Relaxed structures from a DFT study of one Ar atom in densified amorphous SiO2

They can include metastable forms, forms that only their symmetry keeps from distorting, and reference structures, such as a clean host or a free molecule. Many lattices were held, and may come from another functional. Learned potentials proposed many of the starting structures, and made any amorphous part.

A cell of the film with one added Ar (1 Ar, 80 O and 40 Si atoms), relaxed in r2SCAN+rVV10:
121
Lattice="11.391 0.0781 -0.3964 0.078 11.807 0.0343 -0.3978 0.0346 11.3801" pbc="T T T"
Si 10.941 3.841 -0.207
Si 6.998 1.06 -0.132
Si 2.351 4.953 0.132
O 3.021 8.882 0.07
Si 4.115 0.882 0.171
O 11.236 2.311 0.265
O 7.334 2.572 0.349
Si 6.597 4.015 0.287
O 7.716 5.193 0.283
Si 10.659 10.663 0.363
Si 4.413 9.604 0.515
O 0.858 10.294 0.673
O 3.982 11.159 0.659
O 2.298 6.326 0.99
O 9.859 9.408 0.98
O 2.937 3.824 1.109
O 10.447 4.615 1.147
O 7.16 11.765 1.095
O 10.208 0.116 1.268
O 4.357 1.758 1.514
O 5.565 4.102 1.536
Si 10.779 1.573 1.638
Si 4.207 3.31 1.944
O 5.021 8.973 1.877
O 8.778 7.418 2.213
O 9.659 2.485 2.381
O 6.308 6.642 2.421
Si 9.259 8.947 2.409
Si 9.787 4.097 2.545
Si 2.32 6.781 2.548
Si 7.138 11.313 2.645
O 1.287 8.032 2.678
O 8.357 4.814 2.762
O 8.011 9.932 2.817
Si 7.824 6.33 2.939
Si 5.262 7.783 2.941
O 0.627 1.329 3.05
O 3.8 7.14 3.091
O 5.606 11.179 3.194
O 2.982 0.337 3.388
O 7.749 0.725 3.431
O 3.893 3.566 3.503
O 1.983 5.508 3.5
O 10.465 8.926 3.512
O 0.961 10.578 3.742
O 10.714 4.409 3.833
Si 1.457 0.278 3.94
Si 0.695 8.981 3.873
Si 4.284 11.349 4.11
Si 2.88 4.478 4.392
O 5.882 8.261 4.381
O 7.878 6.587 4.534
O 3.613 9.933 4.568
Si 8.001 0.756 5.015
O 1.76 3.536 5.075
O 1.528 8.438 5.175
O 9.483 0.217 5.34
O 4.551 0.348 5.436
Si 6.842 7.438 5.429
O 1.416 0.702 5.506
Si 0.224 3.855 5.48
O 3.759 5.224 5.522
O 7.697 2.188 5.709
O 7.102 11.445 5.71
O 11.04 2.572 5.754
Si 2.812 9.217 5.789
O 5.986 6.406 6.31
O 9.987 7.086 6.341
O 5.759 3.77 6.433
O 7.714 8.41 6.403
O 3.979 8.353 6.548
O 10.055 9.713 6.535
O 0.277 5.033 6.593
Si 4.981 5.181 6.58
Si 5.761 11.77 6.556
Si 0.61 1.339 6.767
Si 9.934 11.298 6.778
O 2.157 10.212 6.902
Si 6.735 2.607 6.963
Si 9.245 8.381 6.957
Si 10.52 5.765 7.106
O 9.382 4.631 7.331
O 5.927 1.274 7.435
O 5.413 10.439 7.354
O -0.145 0.122 7.536
Si 4.726 9.052 7.811
O 8.816 11.586 7.92
O 1.417 2.048 7.996
O 4.435 5.324 8.095
Ar 1.987 7.076 8.09
O 7.556 3.097 8.264
O 3.102 0.211 8.444
Si 2.487 10.552 8.456
O 10.954 6.222 8.603
O 5.792 8.184 8.63
O 9.365 8.274 8.588
Si 8.565 4.275 8.681
O 3.675 2.926 8.773
O 3.59 9.46 8.879
Si 2.666 1.685 8.966
O 7.753 5.618 9.132
Si 4.074 4.387 9.351
Si 8.422 11.26 9.45
Si 10.37 7.403 9.552
O 7.417 10.018 9.569
O 1.324 10.344 9.557
O 9.482 3.83 9.946
Si 6.401 8.855 9.988
O 7.656 0.738 10.094
O 2.893 5.102 10.202
O 9.795 10.925 10.222
O 5.358 4.196 10.301
O 2.509 1.48 10.595
Si 7.906 6.308 10.603
O 0.195 8.18 10.559
O 5.085 1.031 10.671
O 9.477 6.733 10.736
O 7.058 7.651 10.806
Si 1.177 9.425 10.902
O 5.25 9.521 10.879
O 0.49 4.517 11.043

A cell of the film with one added Ar (1 Ar, 80 O and 40 Si atoms), relaxed in r2SCAN+rVV10:
121
Lattice="11.391 0.0781 -0.3964 0.078 11.807 0.0343 -0.3978 0.0346 11.3801" pbc="T T T"
Si 10.857 3.796 -0.186
Si 7.022 1.105 -0.101
Si 2.27 4.872 0.089
O 3.037 8.964 0.15
Si 4.153 0.921 0.16
Si 6.585 4.056 0.239
O 7.674 5.271 0.219
O 11.146 2.265 0.283
O 7.342 2.625 0.376
Si 10.638 10.666 0.396
Si 4.469 9.658 0.536
O 0.851 10.363 0.729
O 4.035 11.208 0.672
O 2.208 6.278 0.913
O 9.868 9.379 0.984
O 2.894 3.813 1.119
O 7.149 11.794 1.115
O 10.404 4.583 1.171
O 10.143 0.088 1.325
O 4.381 1.793 1.507
O 5.533 4.164 1.472
Si 10.74 1.542 1.678
Si 4.205 3.345 1.918
O 5.09 9.013 1.89
O 8.786 7.391 2.22
O 6.311 6.649 2.44
Si 9.256 8.925 2.408
O 9.653 2.463 2.457
Si 2.292 6.77 2.465
Si 9.761 4.08 2.58
O 1.264 8.02 2.644
Si 7.126 11.293 2.653
O 8.322 4.793 2.759
O 7.999 9.907 2.8
Si 5.259 7.79 2.938
O 0.631 1.29 3.033
Si 7.82 6.318 2.952
O 3.785 7.154 2.96
O 5.605 11.151 3.23
O 2.992 0.29 3.389
O 1.986 5.515 3.45
O 7.736 0.688 3.453
O 3.922 3.6 3.482
O 10.457 8.912 3.516
O 0.968 10.548 3.753
Si 1.464 0.248 3.932
O 10.689 4.432 3.858
Si 0.688 8.952 3.861
Si 4.286 11.323 4.149
Si 2.883 4.497 4.353
O 5.839 8.217 4.415
O 7.872 6.572 4.546
O 3.62 9.915 4.657
Si 7.973 0.734 5.036
O 1.765 3.537 5.016
O 1.514 8.394 5.161
O 9.474 0.252 5.354
O 4.568 0.362 5.448
O 1.431 0.695 5.492
Si 0.248 3.877 5.472
O 3.747 5.256 5.485
Si 6.83 7.407 5.451
O 7.625 2.179 5.678
O 11.074 2.596 5.762
Si 2.773 9.165 5.828
O 7.106 11.407 5.765
O 5.983 6.371 6.34
O 10.026 7.103 6.339
O 7.713 8.37 6.426
O 5.676 3.738 6.45
O 0.368 5.073 6.562
Si 4.934 5.174 6.579
O 3.875 8.249 6.628
O 10.006 9.743 6.557
Si 5.746 11.737 6.586
Si 0.633 1.341 6.752
Si 9.94 11.332 6.786
O 2.098 10.15 6.942
Si 6.693 2.596 6.952
Si 9.251 8.376 6.967
Si 10.666 5.834 7.12
O 5.311 10.388 7.322
O 9.554 4.699 7.449
O -0.115 0.118 7.513
O 5.94 1.24 7.47
Si 4.668 8.995 7.843
O 8.87 11.701 7.946
O 1.451 2.029 7.981
O 4.343 5.321 8.08
O 7.585 3.148 8.176
O 3.114 0.153 8.441
Si 2.459 10.513 8.484
O 9.409 8.256 8.596
O 3.748 2.842 8.678
Si 8.577 4.306 8.671
O 5.792 8.198 8.657
Si 2.704 1.644 8.933
O -0.146 6.321 8.93
O 3.53 9.385 8.922
O 7.743 5.65 9.086
Si 4.034 4.309 9.297
Si 10.473 7.429 9.539
O 7.399 10.118 9.457
Si 8.445 11.334 9.454
O 1.317 10.388 9.615
O 9.376 3.804 9.991
Si 6.452 8.931 9.962
O 7.704 0.799 10.143
O 2.762 4.895 10.116
O 5.332 4.143 10.247
O 9.781 10.926 10.252
Si 7.955 6.351 10.547
O 2.552 1.499 10.568
O 0.207 8.247 10.645
O 5.123 1.071 10.666
O 9.567 6.645 10.65
O 7.247 7.78 10.745
O 5.308 9.594 10.883
O 0.403 4.438 11.028
Si 1.19 9.49 10.975
Ar 4.512 6.804 11.158

A cell of the film with one added Ar (1 Ar, 80 O and 40 Si atoms), relaxed in r2SCAN+rVV10:
121
Lattice="11.391 0.0781 -0.3964 0.078 11.807 0.0343 -0.3978 0.0346 11.3801" pbc="T T T"
Si 10.976 3.879 -0.195
Si 6.978 1.093 -0.12
Si 2.304 4.986 0.04
Si 4.121 0.849 0.137
O 3.017 8.892 0.128
Si 6.522 4.09 0.155
O 7.679 5.233 0.224
O 11.319 2.36 0.282
O 7.226 2.636 0.312
Si 10.667 10.714 0.371
Si 4.43 9.588 0.548
O 0.873 10.372 0.707
O 4.015 11.145 0.684
O 2.795 3.747 0.934
O 2.28 6.305 0.98
O 9.877 9.465 1.003
O 10.199 0.184 1.241
O 10.583 4.671 1.179
O 7.137 11.85 1.154
O 5.365 4.224 1.286
O 4.352 1.775 1.445
Si 10.811 1.618 1.634
Si 4.093 3.332 1.775
O 5.04 8.975 1.916
O 8.758 7.485 2.168
O 9.687 2.546 2.352
O 6.309 6.633 2.427
Si 9.254 8.996 2.412
Si 9.859 4.155 2.541
Si 2.292 6.787 2.529
O 8.451 4.91 2.68
O 1.271 8.049 2.657
Si 7.124 11.343 2.687
O 7.999 9.962 2.822
Si 7.849 6.38 2.908
Si 5.252 7.759 2.958
O 0.633 1.331 3.067
O 3.781 7.128 3.059
O 5.6 11.18 3.245
O 3.732 3.567 3.317
O 2.99 0.317 3.421
O 7.761 0.703 3.52
O 1.927 5.545 3.51
O 10.45 8.938 3.524
O 0.96 10.575 3.742
Ar 6.469 3.297 3.751
O 10.723 4.429 3.876
Si 0.679 8.981 3.866
Si 1.458 0.27 3.951
Si 4.283 11.34 4.171
Si 2.851 4.472 4.317
O 5.851 8.209 4.419
O 7.909 6.611 4.505
O 3.621 9.925 4.664
Si 8.008 0.678 5.106
O 1.776 3.529 5.064
O 1.496 8.418 5.167
O 9.499 0.139 5.366
O 3.875 5.138 5.368
Si 6.854 7.398 5.436
O 4.57 0.367 5.479
O 1.409 0.683 5.519
Si 0.253 3.861 5.502
O 11.053 2.578 5.765
Si 2.767 9.173 5.828
O 7.091 11.37 5.78
O 7.75 2.08 5.873
O 6.036 6.316 6.298
O 9.972 7.04 6.354
O 7.712 8.37 6.425
Si 4.985 5.121 6.539
O 5.755 3.692 6.586
O 0.367 5.052 6.598
O 3.854 8.232 6.62
O 10.066 9.674 6.59
Si 5.742 11.711 6.613
Si 0.605 1.328 6.775
Si 9.957 11.261 6.82
O 2.101 10.163 6.94
Si 9.243 8.339 6.98
Si 6.751 2.527 7.083
Si 10.644 5.794 7.142
O 5.312 10.348 7.32
O 5.94 1.184 7.539
O 9.569 4.622 7.476
O -0.131 0.109 7.559
Si 4.65 8.966 7.838
O 8.835 11.601 7.944
O 1.418 2.038 7.994
O 4.265 5.349 7.966
O 7.628 3.068 8.32
O 3.107 0.186 8.41
Si 2.469 10.534 8.476
O 5.762 8.147 8.649
O 9.365 8.239 8.611
Si 8.614 4.265 8.725
O 3.645 2.929 8.793
O -0.184 6.324 8.935
O 3.532 9.402 8.916
Si 2.667 1.66 8.952
O 7.783 5.624 9.087
Si 4.02 4.434 9.264
O 7.365 10.064 9.521
Si 8.415 11.278 9.467
Si 10.442 7.427 9.55
O 1.328 10.386 9.608
Si 6.407 8.86 9.971
O 9.428 3.822 10.054
O 5.387 4.29 10.109
O 2.881 5.181 10.144
O 7.682 0.753 10.151
O 9.786 10.911 10.227
O 5.088 0.984 10.633
O 2.501 1.409 10.568
Si 7.946 6.319 10.555
O 0.185 8.246 10.638
O 9.543 6.665 10.68
O 7.164 7.701 10.762
O 0.44 4.592 10.917
O 5.256 9.476 10.9
Si 1.188 9.474 10.957

A cell of the film with one added Ar (1 Ar, 80 O and 40 Si atoms), relaxed in r2SCAN+rVV10:
121
Lattice="11.391 0.0781 -0.3964 0.078 11.807 0.0343 -0.3978 0.0346 11.3801" pbc="T T T"
Si 6.975 1.045 -0.162
Si 11.017 3.846 -0.135
Si 4.12 0.883 0.137
Si 2.359 4.986 0.074
Si 6.614 4.013 0.226
O 7.756 5.17 0.228
O 2.987 8.919 0.152
O 7.323 2.557 0.299
Si 10.65 10.775 0.359
Si 4.421 9.587 0.536
O 4.036 11.155 0.613
O 0.864 10.464 0.729
O 0.017 2.288 0.804
O 2.984 3.849 1.02
O 2.255 6.326 0.979
O 9.875 9.514 0.979
O 7.074 11.756 1.078
O 10.134 0.231 1.229
O 10.574 4.7 1.185
O 4.36 1.755 1.481
O 5.596 4.107 1.486
Si 10.774 1.629 1.704
Si 4.231 3.317 1.877
O 4.994 9.014 1.935
O 8.774 7.472 1.987
O 9.652 2.591 2.38
O 6.295 6.694 2.41
Si 9.231 8.978 2.35
Si 2.294 6.763 2.543
Si 9.855 4.198 2.553
Si 7.056 11.277 2.621
O 8.436 4.953 2.728
O 1.248 8 2.707
Si 7.852 6.454 2.831
O 7.935 9.894 2.77
Si 5.228 7.801 2.971
O 3.775 7.137 3.069
O 0.538 1.293 3.182
O 5.541 11.165 3.224
O 2.93 0.293 3.435
O 7.714 0.644 3.425
O 3.914 3.544 3.435
O 2.009 5.476 3.495
O 10.399 8.893 3.494
O 10.808 4.46 3.833
O 0.909 10.539 3.789
Si 0.631 8.943 3.894
Si 1.41 0.233 4.008
Si 4.236 11.32 4.172
Si 2.93 4.443 4.36
O 7.973 6.924 4.373
O 5.79 8.261 4.442
O 3.562 9.914 4.684
Si 7.934 0.587 5.011
O 1.824 3.497 5.063
O 1.437 8.403 5.215
O 9.433 0.087 5.317
Si 6.863 7.477 5.405
O 4.539 0.345 5.479
Si 0.306 3.882 5.482
Ar 8.407 4.493 5.489
O 3.861 5.152 5.467
O 1.394 0.657 5.573
O 7.58 1.986 5.712
O 7.035 11.278 5.712
O 11.064 2.614 5.75
Si 2.716 9.164 5.858
O 6.101 6.293 6.198
O 9.938 6.944 6.443
O 7.714 8.372 6.471
O 10.09 9.626 6.547
O 5.763 3.67 6.597
O 0.437 5.085 6.572
Si 5.045 5.127 6.567
Si 5.727 11.679 6.592
O 3.804 8.224 6.651
Si 0.566 1.339 6.794
Si 9.914 11.215 6.77
Si 6.761 2.479 7.027
Si 9.257 8.305 6.995
O 2.072 10.164 6.976
Si 10.794 5.801 7.227
O 5.292 10.334 7.329
O -0.226 0.136 7.546
O 5.959 1.143 7.527
O 9.92 4.558 7.776
Si 4.619 8.962 7.853
O 8.77 11.484 7.892
O 1.374 2.032 8.028
O 4.429 5.367 8.045
O 7.793 2.984 8.169
O 3.092 0.21 8.435
Si 2.459 10.555 8.502
O 5.731 8.116 8.633
O 9.4 8.253 8.626
O 3.626 2.962 8.763
Si 8.735 4.142 8.775
O 0.009 6.476 8.934
O 3.526 9.427 8.947
Si 2.652 1.69 8.961
O 7.822 5.468 9.073
Si 4.062 4.431 9.305
Si 8.396 11.215 9.437
Si 10.496 7.46 9.557
O 7.372 9.987 9.562
O 1.312 10.415 9.628
Si 6.402 8.778 9.965
O 7.633 0.697 10.075
O 2.899 5.192 10.147
O 9.429 3.678 10.164
O 5.356 4.211 10.247
O 9.787 10.948 10.205
Si 7.995 6.227 10.511
O 5.071 1.048 10.613
O 2.498 1.474 10.585
O 9.593 6.587 10.602
O 7.178 7.588 10.684
O 0.135 8.32 10.735
O 5.257 9.361 10.924
O 0.504 4.519 10.968
Si 1.168 9.533 10.996

A cell of the film with one added Ar (1 Ar, 80 O and 40 Si atoms), relaxed in r2SCAN+rVV10:
121
Lattice="11.391 0.0781 -0.3964 0.078 11.807 0.0343 -0.3978 0.0346 11.3801" pbc="T T T"
Si 7.008 1.084 -0.186
Si 10.908 4.016 -0.105
Si 4.128 0.896 0.105
Si 2.344 5.026 0.088
O 2.99 8.943 0.094
O 7.331 2.618 0.241
Si 6.586 4.063 0.217
O 7.695 5.256 0.237
Si 10.625 10.718 0.348
O 11.294 2.52 0.394
Si 4.413 9.619 0.5
O 4.019 11.182 0.616
O 0.838 10.421 0.657
O 2.942 3.852 1.005
O 2.384 6.382 0.972
O 10.146 0.25 1.125
O 9.893 9.473 1.051
O 7.141 11.821 1.077
O 10.422 4.769 1.256
O 4.35 1.778 1.444
O 5.566 4.116 1.476
Si 10.751 1.652 1.64
Si 4.198 3.33 1.858
O 5.011 8.989 1.866
O 8.701 7.46 2.16
O 9.635 2.548 2.409
O 6.238 6.654 2.435
Si 9.218 8.969 2.422
Si 2.307 6.805 2.536
Si 9.745 4.16 2.607
Si 7.1 11.349 2.625
O 1.214 8.003 2.664
O 8.291 4.842 2.766
O 7.983 9.976 2.809
Si 7.771 6.364 2.912
O 0.584 1.29 3.031
Si 5.222 7.82 2.96
O 3.744 7.226 3.146
O 5.577 11.171 3.179
O 2.965 0.263 3.297
O 7.68 0.761 3.433
O 3.87 3.552 3.417
O 1.981 5.498 3.441
O 10.4 8.885 3.548
O 0.903 10.539 3.68
Si 1.444 0.222 3.857
O 10.647 4.452 3.917
Si 0.627 8.949 3.861
Si 4.256 11.33 4.097
Si 2.872 4.457 4.324
O 5.862 8.295 4.394
O 7.874 6.642 4.499
O 3.588 9.922 4.602
Si 7.952 0.74 5.016
O 1.743 3.52 4.995
O 1.461 8.433 5.169
O 9.437 0.183 5.282
O 4.524 0.364 5.408
O 1.471 0.663 5.41
O 3.777 5.173 5.447
Si 6.827 7.448 5.418
Si 0.236 3.85 5.486
O 7.678 2.167 5.733
O 11.074 2.539 5.724
O 7.059 11.423 5.715
Si 2.753 9.187 5.788
O 5.973 6.385 6.262
O 9.972 7.016 6.328
O 7.707 8.386 6.414
O 10.053 9.661 6.447
O 5.75 3.755 6.5
Si 4.96 5.17 6.546
Si 5.705 11.738 6.548
O 0.369 5.014 6.61
O 3.841 8.241 6.566
Si 0.66 1.28 6.662
Si 9.944 11.246 6.692
Si 9.253 8.339 6.918
O 2.134 10.203 6.903
Si 6.732 2.581 6.999
Si 10.648 5.785 7.137
O 5.295 10.365 7.265
O -0.098 0.03 7.365
O 5.917 1.233 7.448
O 9.567 4.628 7.497
O 1.533 1.964 7.849
Si 4.639 8.973 7.783
O 8.866 11.541 7.873
O 4.346 5.371 8.027
O 7.615 3.093 8.26
O 3.192 0.162 8.436
Si 2.489 10.541 8.45
O 9.397 8.278 8.548
O 5.735 8.137 8.596
O 3.689 2.947 8.739
Si 8.582 4.294 8.729
Si 2.734 1.658 8.892
O -0.182 6.327 8.927
O 3.517 9.375 8.873
O 7.721 5.641 9.072
Ar 10.702 1.62 9.211
Si 4.026 4.435 9.294
O 7.316 10.043 9.418
Si 8.397 11.223 9.386
Si 10.441 7.458 9.513
O 1.322 10.422 9.56
Si 6.37 8.853 9.918
O 7.671 0.713 10.055
O 9.383 3.96 10.107
O 2.82 5.149 10.112
O 5.317 4.283 10.25
O 9.711 10.793 10.208
O 2.523 1.473 10.519
Si 7.925 6.338 10.538
O 5.099 1.049 10.606
O 9.518 6.716 10.638
O 0.179 8.275 10.607
O 7.128 7.713 10.736
O 5.232 9.487 10.849
Si 1.165 9.519 10.917
O 0.429 4.688 11.079

A cell of the film (80 O and 40 Si atoms), relaxed in r2SCAN+rVV10:
120
Lattice="11.391 0.0781 -0.3964 0.078 11.807 0.0343 -0.3978 0.0346 11.3801" pbc="T T T"
Si 10.95 3.843 -0.195
Si 6.989 1.065 -0.138
Si 2.344 4.984 0.119
O 3.021 8.907 0.119
Si 4.121 0.885 0.164
Si 6.608 4.038 0.24
O 7.745 5.202 0.237
O 11.256 2.318 0.286
O 7.332 2.587 0.305
Si 10.642 10.671 0.373
Si 4.434 9.601 0.533
O 0.85 10.337 0.715
O 4.024 11.161 0.658
O 2.276 6.344 0.994
O 9.852 9.41 0.991
O 2.96 3.846 1.068
O 7.114 11.778 1.101
O 10.455 4.622 1.155
O 10.169 0.131 1.258
O 4.36 1.767 1.504
O 5.584 4.113 1.496
Si 10.769 1.573 1.644
Si 4.225 3.327 1.907
O 5.034 8.978 1.902
O 8.757 7.414 2.199
O 9.652 2.49 2.384
O 6.289 6.636 2.432
Si 9.232 8.943 2.407
Si 9.784 4.102 2.547
Si 2.301 6.789 2.554
Si 7.097 11.301 2.646
O 8.348 4.812 2.746
O 1.258 8.028 2.705
O 7.976 9.921 2.802
Si 7.811 6.324 2.934
Si 5.251 7.78 2.962
O 0.609 1.307 3.061
O 3.779 7.158 3.097
O 5.577 11.154 3.225
O 2.963 0.295 3.403
O 7.718 0.704 3.432
O 3.913 3.58 3.465
O 1.979 5.502 3.49
O 10.424 8.919 3.525
O 10.709 4.417 3.836
O 0.929 10.564 3.77
Si 0.653 8.97 3.898
Si 1.437 0.26 3.955
Si 4.26 11.322 4.151
Si 2.891 4.469 4.362
O 5.868 8.243 4.41
O 7.875 6.575 4.529
O 3.592 9.914 4.655
Si 7.963 0.736 5.015
O 1.776 3.505 5.023
O 1.465 8.428 5.213
O 9.457 0.234 5.343
Si 6.846 7.418 5.44
O 4.542 0.354 5.456
O 1.404 0.695 5.518
Si 0.255 3.865 5.459
O 3.773 5.21 5.489
O 7.631 2.177 5.674
O 7.084 11.416 5.731
O 11.057 2.602 5.761
Si 2.748 9.189 5.844
O 5.99 6.385 6.319
O 10.031 7.089 6.309
O 7.733 8.38 6.409
O 5.724 3.754 6.509
O 0.382 5.071 6.539
O 10.049 9.725 6.518
Si 4.959 5.18 6.585
O 3.847 8.263 6.634
Si 5.739 11.739 6.578
Si 0.604 1.349 6.773
Si 9.921 11.309 6.773
Si 9.274 8.371 6.935
Si 6.726 2.585 6.97
O 2.106 10.199 6.953
Si 10.668 5.82 7.091
O 5.339 10.38 7.317
O 9.561 4.676 7.407
O -0.166 0.141 7.538
O 5.938 1.24 7.465
Si 4.661 9.003 7.836
O 8.812 11.591 7.922
O 1.42 2.044 8.002
O 4.356 5.367 8.071
O 7.653 3.082 8.194
O 3.116 0.214 8.446
Si 2.476 10.564 8.491
O 5.759 8.156 8.636
O 9.412 8.255 8.565
Si 8.633 4.265 8.661
O 3.655 2.951 8.797
O -0.164 6.301 8.909
O 3.55 9.442 8.922
Si 2.669 1.689 8.973
O 7.771 5.589 9.081
Si 4.042 4.431 9.339
Si 8.415 11.25 9.446
Si 10.464 7.421 9.511
O 7.391 10.018 9.519
O 1.329 10.407 9.615
O 9.485 3.811 9.966
Si 6.411 8.835 9.969
O 7.656 0.721 10.105
O 2.871 5.167 10.184
O 9.78 10.899 10.226
O 5.351 4.249 10.265
Si 7.961 6.291 10.542
O 5.08 1.046 10.649
O 2.504 1.468 10.598
O 9.555 6.662 10.635
O 0.205 8.236 10.607
O 7.15 7.656 10.752
O 5.269 9.467 10.899
O 0.485 4.528 11.036
Si 1.187 9.474 10.951

A cell of the film with one added Ar (1 Ar, 80 O and 40 Si atoms), relaxed in r2SCAN+rVV10:
121
Lattice="11.6422 0.1301 0.0149 0.13 11.452 -0.1312 0.0149 -0.1336 11.8548" pbc="T T T"
O 8.411 1.792 0.01
Si 2.753 4.292 -0.012
O 10.109 4.644 -0.031
Si 9.211 5.992 0.133
O 0.273 7.161 0.181
Si 2.794 1.469 0.294
Si 11.321 3.615 0.276
O 7.644 5.666 0.346
O 10.332 11.389 0.482
O 4.06 0.518 0.598
O 3.138 5.7 0.702
O 3.198 2.961 0.82
Si 5.681 11.438 0.751
Si 6.717 4.491 0.994
Si 3.613 7.234 0.954
O 1.513 0.916 1.098
O 5.224 7.373 1.087
Si 6.334 8.539 1.301
Si 7.854 1.873 1.525
O 9.7 6.782 1.471
O 5.633 10.006 1.544
O 6.458 1.065 1.678
Si 11.289 7.051 1.685
O 7.685 3.446 1.772
O 11.255 3.286 1.866
Si 10.119 11.479 2.074
O 5.717 4.857 2.23
O 0.326 5.604 2.302
O 2.978 7.817 2.33
O 2.322 10.346 2.413
Si 1.342 0.248 2.544
O 9.016 1.303 2.494
O 7.225 8.094 2.575
O 11.511 8.2 2.781
O 9.392 10.212 2.756
O 11.572 11.523 2.75
Si 11.41 4.408 3.04
Si 2.796 9.096 3.311
O 1.836 1.297 3.674
Si 5.895 4.367 3.781
O 10.004 4.638 3.789
O 5.787 2.76 4.047
O 0.966 3.812 4.002
Si 7.633 7.938 4.136
O 4.154 9.555 4.062
O 7.36 4.768 4.305
O 8.833 6.87 4.381
Si 0.167 8.231 4.362
O 1.686 8.783 4.45
Si 9.394 10.169 4.39
O 11.012 2.09 4.583
Si 0.954 2.313 4.581
O 4.706 5.071 4.605
Si 8.835 5.272 4.696
O 8.075 9.353 4.778
O 5.417 0.274 4.895
O 10.722 9.417 4.931
O 9.158 0.22 5.099
O 6.401 7.495 5.057
Si 5.458 1.841 5.333
O 0.103 6.869 5.257
Si 4.55 10.548 5.277
O 2.316 5.502 5.63
Si 10.222 1.264 5.713
Si 3.882 5.715 5.816
O 4.046 7.333 5.905
O 3.235 11.286 5.898
O 4.028 2.271 5.951
O 1.531 2.185 6.067
O 9.063 4.86 6.253
Si 5.476 7.993 6.277
Si 1.06 6.176 6.381
O 5.31 9.601 6.376
O 11.38 0.429 6.461
Si 2.838 1.364 6.55
O 6.454 2.049 6.575
O 9.495 2.289 6.707
O 0.353 4.951 7.146
O 4.431 5.166 7.256
Si 9.139 3.711 7.396
O 1.522 7.248 7.505
Ar 9.358 7.601 7.569
O 0.596 9.647 7.612
O 5.969 7.283 7.671
Si 11.38 11.121 7.737
O 9.778 10.724 7.782
O 2.726 1.295 8.145
Si 6.774 2.196 8.152
O 7.77 3.469 8.212
Si 5.074 6.123 8.41
Si 1.233 8.485 8.5
O 7.436 0.778 8.561
O 10.177 4.057 8.578
Si 0.084 4.368 8.631
Si 8.622 11.095 8.866
O 0.315 0.501 8.976
O 0.991 3.087 9.003
Si 1.535 1.569 9.209
O 5.56 2.57 9.187
O 2.598 9.037 9.195
O 3.929 6.849 9.286
O 7.772 9.791 9.369
O 5.855 5.173 9.454
O 0.281 5.538 9.734
O 0.142 8.108 9.65
Si 3.766 8.277 10.022
O 5.196 9.047 9.986
O 9.501 0.242 10.083
Si 5.238 3.841 10.163
O 3.634 4.048 10.443
Si 11.327 6.961 10.531
Si 6.646 9.568 10.519
O 2.297 1.371 10.621
O 9.701 6.78 10.716
O 6.412 11.034 11.175
O 10.998 2.112 11.319
Si 9.829 0.99 11.425
O 3.23 8.031 11.533
O 5.94 3.668 11.62
O 1.148 3.964 11.708
O 7.155 8.576 11.731

A cell of the film with one added Ar (1 Ar, 80 O and 40 Si atoms), relaxed in r2SCAN+rVV10:
121
Lattice="11.6422 0.1301 0.0149 0.13 11.452 -0.1312 0.0149 -0.1336 11.8548" pbc="T T T"
O 8.383 1.854 0.015
Si 2.778 4.307 -0.017
O 10.129 4.637 -0.026
Si 9.218 5.979 0.112
O 0.271 7.135 0.145
Si 2.824 1.507 0.32
Si 11.336 3.606 0.302
O 7.65 5.662 0.33
O 10.204 11.407 0.493
O 4.05 0.503 0.611
O 3.144 5.714 0.706
Si 5.678 11.435 0.748
O 3.288 2.994 0.801
Si 3.635 7.245 0.941
Si 6.712 4.505 0.991
O 5.241 7.372 1.121
O 1.549 1.074 1.196
Si 6.348 8.544 1.302
O 9.699 6.791 1.439
Si 7.832 1.897 1.537
O 5.643 10.007 1.546
O 6.444 1.073 1.668
Si 11.288 7.048 1.657
O 7.667 3.467 1.796
O 11.239 3.292 1.894
Si 10.082 11.511 2.091
O 5.72 4.878 2.229
O 0.311 5.605 2.3
O 2.964 7.877 2.277
O 2.313 10.41 2.443
O 8.98 1.331 2.525
Si 1.339 0.315 2.587
O 7.267 8.116 2.56
O 11.426 0.13 2.849
O 11.509 8.201 2.752
O 9.395 10.229 2.781
Si 11.395 4.419 3.061
Si 2.787 9.128 3.294
O 1.824 1.307 3.766
Si 5.899 4.367 3.774
O 9.995 4.65 3.819
O 5.78 2.76 4.041
O 0.948 3.829 4.031
Si 7.632 7.949 4.13
O 4.144 9.564 4.061
O 7.354 4.765 4.332
Si 0.168 8.213 4.338
O 8.821 6.878 4.404
O 1.683 8.772 4.426
Si 9.401 10.164 4.412
O 11.003 2.105 4.62
Si 0.94 2.342 4.643
O 4.699 5.07 4.58
Si 8.824 5.283 4.726
O 8.078 9.352 4.797
O 5.409 0.276 4.908
O 10.731 9.398 4.928
O 6.362 7.514 4.999
O 9.165 0.211 5.131
O 0.11 6.838 5.22
Si 5.447 1.847 5.332
Si 4.537 10.551 5.284
O 2.325 5.453 5.624
Si 10.213 1.269 5.742
Si 3.887 5.692 5.807
O 4.015 2.274 5.949
O 4.035 7.31 5.91
O 3.224 11.291 5.909
O 1.523 2.214 6.128
O 9.053 4.896 6.293
Si 1.06 6.135 6.347
Si 5.467 7.983 6.253
O 5.29 9.589 6.375
O 11.374 0.444 6.494
Si 2.834 1.369 6.57
O 6.442 2.071 6.573
O 9.468 2.301 6.711
O 0.345 4.926 7.135
O 4.469 5.128 7.228
Si 9.128 3.72 7.414
O 1.535 7.218 7.447
O 6.005 7.255 7.622
O 0.626 9.636 7.586
O 9.806 10.679 7.815
Si 11.401 11.1 7.752
O 2.748 1.277 8.168
Si 6.771 2.187 8.15
O 7.765 3.461 8.232
Si 5.117 6.094 8.37
Si 1.243 8.443 8.448
O 7.432 0.756 8.522
O 10.183 4.036 8.588
Si 0.095 4.332 8.621
Si 8.631 11.095 8.861
O 0.343 0.463 9.001
O 0.995 3.052 9.002
O 2.611 8.978 9.147
Si 1.552 1.543 9.23
O 5.562 2.554 9.196
O 3.965 6.823 9.23
O 5.885 5.157 9.433
O 7.796 9.791 9.38
O 0.117 8.029 9.552
O 0.312 5.485 9.736
O 5.218 9.039 9.928
Si 3.801 8.246 9.966
O 9.482 0.312 10.065
Si 5.247 3.841 10.155
O 3.642 4.075 10.425
Si 11.328 6.915 10.493
Si 6.649 9.564 10.505
O 2.299 1.368 10.654
O 9.703 6.74 10.674
O 6.396 11.027 11.166
Si 9.786 1.024 11.431
O 11.001 2.099 11.356
O 3.296 7.998 11.483
Ar 1.057 9.961 11.508
O 5.939 3.68 11.617
O 1.173 3.937 11.741
O 7.146 8.571 11.72
